Relaxed surfaces of Zr4CuAl7 (R-3m)

Miller indices refer to the conventional cell with roughly a = 5.3 Å, c = 25.6 Å. A slab's termination, or an adsorbate's site, needn't be the most stable one. Unless it was free, the lattice is the bulk crystal's, which may come from another functional.

A (0001) slab (14 Al, 2 Cu and 8 Zr atoms), relaxed in r2SCAN with the first 9 atoms held:
24
Lattice="5.3038 0 0 -2.6519 4.5932 0 0 0 30.2987" pbc="T T F"
Zr 2.652 1.531 11.722
Cu 0 0 12.267
Zr 0 3.062 12.812
Al 1.316 0.76 14.307
Al 3.988 0.76 14.307
Al 2.652 3.074 14.307
Zr 0 3.062 15.992
Al 2.652 1.531 16.513
Zr 0 0 17.034
Zr 0 0 7.642
Al 0 3.062 7.793
Zr 2.652 1.531 8.661
Al 0 1.522 10.193
Al -1.334 3.832 10.193
Al 1.334 3.832 10.193
Al -1.32 2.3 18.718
Al 1.32 2.3 18.718
Al 0 4.586 18.718
Zr 0 0 20.209
Cu 0 3.062 20.696
Zr 2.652 1.531 21.476
Al 0 1.543 22.723
Al -1.316 3.822 22.723
Al 1.316 3.822 22.723

A (10-11) slab (42 Al, 6 Cu and 24 Zr atoms), relaxed in r2SCAN:
72
Lattice="5.3038 0 0 0 17.2577 0 0 0 28.561" pbc="T T F"
Cu 0 0.025 7.948
Al 0 2.359 8.443
Zr 2.652 3.944 8.455
Al 2.652 10.832 8.519
Zr 0 12.516 8.47
Al 1.371 6.798 8.638
Al 3.932 6.798 8.638
Al 1.293 15.35 8.604
Al 4.011 15.35 8.604
Zr 2.652 0.822 8.92
Zr 0 9.475 8.96
Al 2.652 13.332 9.748
Al 0 4.742 9.754
Zr 0 0.018 10.642
Zr 2.652 8.64 10.615
Al 1.333 2.691 10.861
Al 3.971 2.691 10.861
Al 0 7.161 10.897
Al 1.321 11.307 10.888
Al 3.983 11.307 10.888
Al 2.652 15.763 10.88
Zr 2.652 5.483 11.159
Zr 0 14.109 11.157
Cu 2.652 0.807 11.983
Cu 0 9.44 12.006
Zr 0 4.744 12.897
Zr 2.652 13.377 12.901
Al 2.652 3.088 13.133
Al 1.314 7.568 13.139
Al 3.99 7.568 13.139
Al 0 11.721 13.147
Al 1.339 16.191 13.13
Al 3.965 16.191 13.13
Zr 0 1.627 13.422
Zr 2.652 10.257 13.428
Al 2.652 5.537 14.281
Al 0 14.166 14.281
Zr 2.652 0.816 15.133
Zr 0 9.447 15.139
Al 1.314 3.506 15.422
Al 3.99 3.506 15.422
Al 2.652 7.986 15.428
Al 1.339 12.141 15.432
Al 3.965 12.141 15.432
Al 0 16.611 15.414
Zr 0 6.33 15.664
Zr 2.652 14.954 15.66
Cu 0 1.634 16.555
Cu 2.652 10.267 16.578
Zr 2.652 5.591 17.402
Zr 0 14.222 17.404
Al 0 3.913 17.664
Al 1.333 8.383 17.7
Al 3.971 8.383 17.7
Al 2.652 12.568 17.681
Al 1.321 17.024 17.673
Al 3.983 17.024 17.673
Zr 2.652 2.434 17.946
Zr 0 11.056 17.919
Al 0 6.332 18.807
Al 2.652 15 18.813
Zr 0 1.599 19.601
Zr 2.652 10.252 19.641
Al 1.371 4.276 19.923
Al 3.932 4.276 19.923
Al 2.652 0.241 20.042
Al 1.293 12.982 19.957
Al 4.011 12.982 19.957
Zr 2.652 7.13 20.106
Al 0 8.715 20.118
Zr 0 15.815 20.091
Cu 0 11.048 20.613

A (01-12) slab (21 Al, 3 Cu and 12 Zr atoms), relaxed in r2SCAN with the first 12 atoms held:
36
Lattice="5.3038 0 0 0 9.0271 0 0 0 26.3684" pbc="T T F"
Al 2.652 1.397 11.844
Cu 0 5.911 11.844
Al 1.316 8.088 11.821
Al 3.988 8.088 11.821
Al 1.316 3.734 11.867
Al 3.988 3.734 11.867
Zr 0 1.368 13.461
Zr 2.652 5.905 13.469
Al 2.652 2.95 14.043
Al 0 7.314 13.965
Zr 0 4.359 14.539
Zr 2.652 8.896 14.548
Al 1.31 0.598 7.521
Al 3.994 0.598 7.521
Al 0 2.901 7.582
Al 1.338 5.293 7.591
Al 3.966 5.293 7.591
Cu 2.652 7.436 7.741
Zr 2.652 2.921 9.001
Zr 0 7.457 9.059
Al 0 4.489 9.71
Al 2.652 8.935 9.653
Zr 2.652 5.912 10.208
Zr 0 1.413 10.266
Al 1.329 2.172 16.207
Al 3.974 2.172 16.207
Cu 2.652 4.36 16.205
Al 1.343 6.519 16.183
Al 3.961 6.519 16.183
Al 0 8.875 16.175
Zr 2.652 8.867 17.635
Zr 0 4.355 17.705
Al 2.652 5.811 18.527
Al 0 1.349 18.56
Zr 2.652 2.826 18.732
Zr 0 7.361 18.693

A (11-26) slab (35 Al, 5 Cu and 20 Zr atoms), relaxed in r2SCAN:
60
Lattice="9.1864 0 0 3.0621 10.0121 0 0 0 26.158" pbc="T T F"
Al 9.198 6.933 7.665
Zr 4.554 8.163 8.342
Al 0.631 1.124 8.421
Zr 3.047 3.094 8.411
Al 2.274 6.123 8.491
Al 5.433 1.054 8.561
Al 6.949 6.158 8.578
Al 6.187 3.491 8.659
Cu 7.7 8.586 8.662
Zr 9.208 4.069 8.926
Zr 10.733 9.041 8.897
Al 3.065 0.349 9.608
Al 4.579 5.439 9.701
Zr 7.655 1.744 10.595
Zr 9.212 6.714 10.609
Al 3.813 9.649 10.746
Al 1.512 2.19 10.809
Al 2.289 4.777 10.831
Cu 3.058 7.208 10.776
Al 8.405 9.675 10.784
Al 6.892 4.774 10.883
Zr 6.091 7.672 11.046
Zr 4.539 2.661 11.099
Al 10.733 8.942 11.896
Al 9.172 4.061 12.001
Zr 3.051 0.346 12.818
Zr 4.58 5.338 12.785
Al 3.834 8.246 13.01
Al 8.41 8.226 13.038
Al 6.124 0.792 13.079
Al 2.291 3.35 13.148
Al 6.901 3.369 13.12
Cu 7.655 5.798 13.079
Zr 9.198 1.238 13.34
Zr 10.731 6.257 13.373
Al 6.139 7.535 14.157
Al 4.578 2.654 14.262
Zr 9.22 3.924 15.112
Zr 10.772 8.935 15.059
Al 3.835 6.818 15.327
Al 8.419 6.822 15.275
Al 4.613 9.405 15.349
Al 2.311 1.947 15.412
Al 6.905 1.92 15.374
Cu 3.066 4.388 15.382
Zr 6.098 4.882 15.549
Zr 7.655 9.851 15.563
Al 10.732 6.156 16.457
Al 9.184 1.234 16.55
Zr 6.103 7.527 17.232
Zr 4.577 2.554 17.261
Cu 7.611 3.009 17.496
Al 9.123 8.105 17.499
Al 6.816 0.529 17.597
Al 8.362 5.437 17.58
Al 2.431 0.459 17.737
Al 3.85 5.472 17.667
Zr 3.077 8.502 17.747
Zr 1.57 3.432 17.816
Al 6.113 4.662 18.493

A (1 0 -1 10) slab (35 Al, 5 Cu and 20 Zr atoms), relaxed in r2SCAN:
60
Lattice="5.3038 0 0 0 17.508 0 0 0 26.0048" pbc="T T F"
Al 2.652 9.037 7.695
Zr 0 5.374 8.32
Zr 2.652 14.136 8.379
Al 0 15.817 8.436
Al 1.278 2.433 8.509
Al 4.026 2.433 8.509
Cu 2.652 6.842 8.578
Al 1.349 11.153 8.656
Al 3.955 11.153 8.656
Zr 0 8.531 8.828
Zr 2.652 17.213 8.902
Al 2.652 4.542 9.531
Al 0 13.246 9.647
Zr 0 0.581 10.517
Zr 2.652 9.305 10.612
Al 1.328 6.559 10.681
Al 3.976 6.559 10.681
Al 2.652 2.172 10.775
Cu 0 10.943 10.803
Al 1.332 15.269 10.813
Al 3.972 15.269 10.813
Zr 0 3.796 11.003
Zr 2.652 12.539 10.982
Al 0 8.597 11.826
Al 2.652 17.243 11.951
Zr 2.652 4.599 12.733
Zr 0 13.342 12.737
Al 1.314 10.598 12.944
Al 3.989 10.598 12.944
Al 0 6.178 13.002
Cu 2.652 14.932 13.002
Al 1.314 1.759 13.061
Al 3.989 1.759 13.061
Zr 2.652 7.758 13.272
Zr 0 16.523 13.268
Al 2.652 12.622 14.054
Al 0 3.759 14.178
Zr 0 8.56 15.002
Zr 2.652 17.325 15.022
Cu 0 1.414 15.201
Al 2.652 10.185 15.23
Al 1.332 14.596 15.192
Al 3.972 14.596 15.192
Al 1.328 5.798 15.324
Al 3.976 5.798 15.324
Zr 2.652 3.051 15.392
Zr 0 11.776 15.488
Al 0 16.618 16.357
Al 2.652 7.814 16.474
Zr 2.652 12.652 17.103
Zr 0 3.826 17.177
Al 1.349 1.203 17.349
Al 3.955 1.203 17.349
Cu 2.652 5.515 17.427
Al 1.278 9.924 17.496
Al 4.026 9.924 17.496
Al 0 14.047 17.569
Zr 2.652 15.728 17.626
Zr 0 6.983 17.685
Al 2.652 3.32 18.31

A (02-21) slab (35 Al, 5 Cu and 20 Zr atoms), relaxed in r2SCAN with the first 24 atoms held:
60
Lattice="5.3038 0 0 -2.6519 17.0527 0 0 0 26.0087" pbc="T T F"
Al 0 3.954 10.931
Zr 0 8.726 11.361
Al 1.336 1.687 11.501
Al 3.968 1.687 11.501
Al 2.652 10.215 11.484
Zr 0 11.892 11.647
Cu 0 16.64 12.075
Zr 2.652 4.335 12.503
Al -1.316 14.541 12.648
Al 1.316 14.541 12.648
Al 0 6.013 12.665
Zr 2.652 7.502 12.788
Al 2.652 12.274 13.218
Zr 2.652 17.046 13.649
Al 2.652 1.483 13.771
Al -1.316 10.007 13.788
Al 1.316 10.007 13.788
Zr 0 3.16 13.934
Cu 0 7.908 14.362
Zr 0 12.656 14.79
Al 1.316 5.808 14.936
Al 3.988 5.808 14.936
Al 2.652 14.333 14.953
Zr 0 15.822 15.075
Cu 2.652 16.94 7.933
Al 2.652 6.248 7.965
Zr 0 4.864 8.114
Al -1.327 14.912 8.094
Al 1.327 14.912 8.094
Zr 0 7.834 8.317
Al 0 12.655 8.713
Al 0 2.045 8.992
Zr 2.652 0.403 9.087
Al -1.295 10.421 9.244
Al 1.295 10.421 9.244
Zr 2.652 3.601 9.514
Cu 2.652 8.316 9.688
Zr 2.652 13.01 10.063
Al 1.343 6.235 10.346
Al 3.961 6.235 10.346
Al 0 14.73 10.377
Zr 2.652 16.244 10.515
Al 2.652 3.551 15.498
Zr 2.652 8.287 15.966
Al 0 9.8 16.043
Al 1.31 1.267 16.093
Al 3.994 1.267 16.093
Zr 2.652 11.525 16.401
Cu 2.652 16.233 16.751
Zr 0 3.904 16.918
Al -1.293 14.116 17.196
Al 1.293 14.116 17.196
Zr 0 7.053 17.321
Al 2.652 5.56 17.427
Al 0 11.862 17.73
Zr 0 16.719 18.123
Zr 2.652 2.68 18.306
Al -1.332 9.547 18.287
Al 1.332 9.547 18.287
Al 0 1.268 18.473

A (11-20) slab (28 Al, 4 Cu and 16 Zr atoms), relaxed in r2SCAN:
48
Lattice="9.0271 0 0 -3.1162 8.6418 0 0 0 25.6275" pbc="T T F"
Al 5.454 4.163 7.621
Al 0.457 4.479 7.621
Al 2.955 4.321 8.749
Al 1.356 2.14 8.798
Al 4.555 6.502 8.798
Zr 7.499 2.704 8.891
Zr -1.588 5.938 8.891
Zr 4.454 1.724 8.962
Zr 1.457 6.917 8.962
Cu 0 0 9.1
Al 6.752 0.024 9.972
Al -0.841 8.618 9.972
Al 0.647 4.294 10.217
Al 5.264 4.347 10.217
Al 4.514 0 11.475
Zr -0.019 1.646 11.485
Al 6.062 2.197 11.488
Zr 2.991 2.695 11.501
Cu -1.558 4.321 11.504
Zr 2.92 5.947 11.501
Al -0.151 6.444 11.488
Zr 5.93 6.995 11.485
Al 6.857 0.003 12.775
Al -0.946 8.639 12.775
Al 0.612 4.318 12.853
Al 5.298 4.324 12.853
Cu 0 0 14.123
Zr 4.478 1.626 14.126
Al 1.407 2.123 14.139
Zr 7.488 2.674 14.142
Zr -1.577 5.967 14.142
Al 4.504 6.518 14.139
Zr 1.433 7.016 14.126
Al 2.955 4.321 14.153
Al 6.822 0.027 15.411
Al -0.911 8.615 15.411
Al 0.717 4.297 15.655
Al 5.194 4.345 15.655
Cu -1.558 4.321 16.527
Zr -0.03 1.617 16.736
Zr 3.015 2.596 16.666
Zr 2.896 6.045 16.666
Zr 5.941 7.024 16.736
Al 6.113 2.181 16.83
Al -0.202 6.46 16.83
Al 4.514 0 16.878
Al 2.016 0.158 18.007
Al 3.895 8.484 18.007

A (01-18) slab (28 Al, 4 Cu and 16 Zr atoms), relaxed in r2SCAN with the first 20 atoms held:
48
Lattice="5.3038 0 0 0 14.9044 0 0 0 25.3932" pbc="T T F"
Zr 2.652 0.753 11.339
Al 1.336 5.367 11.285
Al 3.968 5.367 11.285
Zr 0 10.071 11.343
Zr 0 2.633 11.363
Zr 2.652 8.219 11.359
Al 1.316 12.923 11.416
Al 3.988 12.923 11.416
Al 2.652 3.493 12.584
Al 0 7.258 12.659
Al 2.652 11.022 12.734
Cu 0 14.71 12.659
Al 1.316 1.592 13.903
Al 3.988 1.592 13.903
Zr 0 4.444 13.976
Zr 2.652 6.296 13.96
Al 1.336 9.148 14.033
Al 3.968 9.148 14.033
Zr 0 11.882 13.956
Zr 2.652 13.762 13.98
Al 2.652 3.871 7.622
Al 1.324 9.177 8.718
Al 3.98 9.177 8.718
Al 1.343 1.859 8.82
Al 3.961 1.859 8.82
Zr 0 4.45 8.756
Zr 2.652 6.431 8.772
Zr 0 11.928 8.917
Zr 2.652 13.859 8.938
Al 0 7.237 9.89
Al 2.652 11.088 9.95
Al 0 14.754 9.973
Cu 2.652 3.57 10.139
Cu 2.652 10.972 15.215
Al 0 14.606 15.19
Al 0 7.217 15.268
Al 2.652 3.445 15.397
Zr 2.652 0.597 16.525
Zr 0 2.556 16.499
Al 1.331 5.377 16.63
Al 3.973 5.377 16.63
Zr 2.652 8.085 16.612
Zr 0 10.024 16.588
Al 1.331 12.741 16.598
Al 3.973 12.741 16.598
Cu 0 7.365 17.622
Al 2.652 10.647 17.724
Al 0 0.053 17.781

A (02-21) slab (70 Al, 10 Cu and 40 Zr atoms), relaxed in r2SCAN:
120
Lattice="5.3038 0 0 0 34.1054 0 0 0 26.4367" pbc="T T F"
Al 2.652 6.275 7.943
Cu 0 33.965 7.898
Al 0 23.261 8.013
Zr 0 4.894 8.083
Al 1.324 31.925 8.07
Al 3.979 31.925 8.07
Al 1.331 15.005 8.155
Al 3.973 15.005 8.155
Zr 2.652 21.858 8.172
Zr 0 7.853 8.303
Zr 2.652 24.849 8.35
Al 0 12.693 8.724
Al 2.652 29.67 8.724
Al 0 2.056 8.91
Zr 2.652 0.385 9.02
Al 2.652 18.992 9.022
Zr 0 17.497 9.119
Al 1.293 10.451 9.235
Al 4.011 10.451 9.235
Al 1.359 27.441 9.265
Al 3.945 27.441 9.265
Zr 2.652 3.617 9.466
Zr 0 20.643 9.56
Cu 2.652 8.33 9.663
Cu 0 25.337 9.719
Zr 2.652 13.025 10.044
Zr 0 30.035 10.062
Al 1.343 6.245 10.328
Al 3.96 6.245 10.328
Al 0 14.745 10.401
Al 1.309 23.265 10.4
Al 3.994 23.265 10.4
Al 2.652 31.761 10.351
Zr 2.652 16.255 10.477
Zr 0 33.279 10.468
Al 0 3.965 10.899
Al 2.652 20.994 10.984
Zr 0 8.717 11.33
Al 1.331 1.691 11.392
Al 3.973 1.691 11.392
Zr 2.652 25.741 11.383
Al 2.652 10.198 11.456
Al 1.325 18.732 11.491
Al 3.979 18.732 11.491
Al 0 27.227 11.49
Zr 0 11.888 11.699
Zr 2.652 28.93 11.698
Cu 2.652 33.689 11.982
Cu 0 16.641 12.055
Zr 2.652 4.336 12.48
Zr 0 21.38 12.574
Al 1.337 31.59 12.627
Al 3.967 31.59 12.627
Al 0 6.026 12.662
Al 1.315 14.544 12.658
Al 3.989 14.544 12.658
Al 2.652 23.065 12.745
Zr 2.652 7.493 12.793
Zr 0 24.532 12.855
Al 2.652 12.274 13.218
Al 0 29.327 13.218
Zr 0 0.016 13.581
Zr 2.652 17.055 13.644
Al 2.652 1.483 13.691
Al 1.315 10.004 13.778
Al 3.989 10.004 13.778
Al 0 18.522 13.774
Al 1.337 27.064 13.81
Al 3.967 27.064 13.81
Zr 0 3.168 13.863
Zr 2.652 20.212 13.957
Cu 0 7.907 14.382
Cu 2.652 24.964 14.454
Zr 0 12.661 14.738
Zr 2.652 29.724 14.738
Al 1.325 5.816 14.945
Al 3.979 5.816 14.945
Al 0 31.426 14.947
Al 2.652 14.35 14.98
Al 1.331 22.857 15.045
Al 3.973 22.857 15.045
Zr 0 15.832 15.106
Zr 2.652 32.913 15.053
Al 2.652 3.554 15.453
Al 0 20.583 15.538
Al 1.309 1.283 16.037
Al 3.994 1.283 16.037
Zr 2.652 8.293 15.959
Al 0 9.803 16.035
Zr 0 25.375 15.969
Al 1.343 18.303 16.109
Al 3.96 18.303 16.109
Al 2.652 26.893 16.086
Zr 2.652 11.523 16.393
Zr 0 28.618 16.375
Cu 0 33.317 16.717
Cu 2.652 16.218 16.773
Zr 0 3.905 16.876
Zr 2.652 20.931 16.971
Al 1.293 14.097 17.202
Al 4.011 14.097 17.202
Al 1.359 31.213 17.171
Al 3.945 31.213 17.171
Zr 0 7.051 17.317
Al 2.652 5.556 17.414
Zr 2.652 24.163 17.416
Al 0 22.492 17.527
Al 0 11.855 17.713
Al 2.652 28.983 17.713
Zr 0 16.695 18.134
Zr 2.652 33.804 18.087
Zr 2.652 2.69 18.265
Al 1.331 9.543 18.282
Al 3.973 9.543 18.282
Al 0 1.287 18.423
Zr 0 19.654 18.354
Al 1.324 26.729 18.367
Al 3.979 26.729 18.367
Al 2.652 18.273 18.494
Cu 0 24.688 18.539

A (01-18) slab (56 Al, 8 Cu and 32 Zr atoms), relaxed in r2SCAN:
96
Lattice="10.6076 0 0 0 14.9044 0 0 0 25.618" pbc="T T F"
Al 7.978 11.174 7.663
Al 5.257 14.315 7.706
Al 7.943 3.675 7.778
Cu 5.282 6.93 7.859
Al 6.62 9.006 8.721
Al 6.625 1.583 8.824
Al 3.959 8.935 8.842
Al 9.299 9.046 8.834
Al 3.939 1.563 8.928
Zr 10.568 4.245 8.931
Zr 5.329 4.335 8.943
Zr 2.721 6.236 8.948
Zr 7.921 6.219 8.917
Al 1.34 8.974 8.904
Zr 5.346 11.76 8.934
Zr 7.913 13.676 8.932
Al 1.355 1.654 9.036
Al 9.282 1.66 8.954
Zr 10.556 11.687 8.996
Zr 2.7 13.755 8.992
Cu 2.691 3.459 10.05
Al 0.002 7.032 9.985
Al 2.662 10.906 10.056
Al 10.605 14.561 10.117
Al 5.317 7.132 10.219
Al 7.942 10.828 10.25
Cu 7.937 3.346 10.287
Al 5.306 14.629 10.306
Al 1.339 5.17 11.401
Al 3.977 5.182 11.446
Al 9.271 5.173 11.41
Zr 2.647 0.536 11.499
Zr 7.964 0.565 11.459
Zr 5.325 2.47 11.49
Zr 10.591 2.464 11.52
Al 6.648 5.18 11.451
Zr 2.65 7.992 11.496
Zr 7.955 8 11.504
Zr 5.305 9.882 11.493
Zr 10.602 9.895 11.499
Al 1.311 12.736 11.555
Al 3.988 12.732 11.562
Al 6.618 12.741 11.583
Al 9.293 12.746 11.567
Al 2.653 3.279 12.682
Al 0.006 7.066 12.744
Al 7.958 3.312 12.793
Al 2.654 10.814 12.825
Cu -0.001 14.525 12.774
Cu 5.303 14.505 12.844
Al 5.31 7.059 12.874
Al 7.957 10.847 12.936
Al 1.315 1.385 14.035
Al 3.989 1.38 14.051
Al 6.615 1.389 14.063
Al 9.292 1.394 14.056
Zr 0.001 4.243 14.125
Zr 5.298 4.231 14.119
Zr 2.651 6.126 14.114
Zr 7.954 6.133 14.122
Zr 0.021 11.656 14.128
Zr 5.287 11.662 14.098
Zr 7.951 13.59 14.119
Al 1.344 8.945 14.167
Al 9.28 8.943 14.172
Al 3.967 8.953 14.208
Al 6.643 8.955 14.217
Zr 2.66 13.561 14.159
Cu 2.633 10.779 15.331
Al 0.002 14.401 15.312
Al 2.638 3.298 15.368
Al 0.013 6.993 15.399
Al 5.301 14.469 15.501
Al 7.966 3.22 15.562
Al 5.306 7.094 15.633
Cu 7.995 10.666 15.568
Zr 8.004 0.371 16.626
Zr 5.252 2.439 16.622
Al 6.658 12.471 16.582
Zr 2.609 0.45 16.686
Zr 0.042 2.366 16.684
Al 6.644 5.151 16.714
Zr 2.617 7.906 16.701
Zr 8.025 7.89 16.67
Zr 0.025 9.791 16.675
Zr 5.264 9.881 16.687
Al 3.978 12.466 16.664
Al 9.243 12.563 16.69
Al 3.995 5.079 16.784
Al 9.263 5.191 16.776
Al 1.321 12.543 16.794
Al 1.317 5.12 16.897
Cu 10.585 7.196 17.759
Al 2.639 10.45 17.84
Al 10.561 14.715 17.912
Al 2.674 2.952 17.955
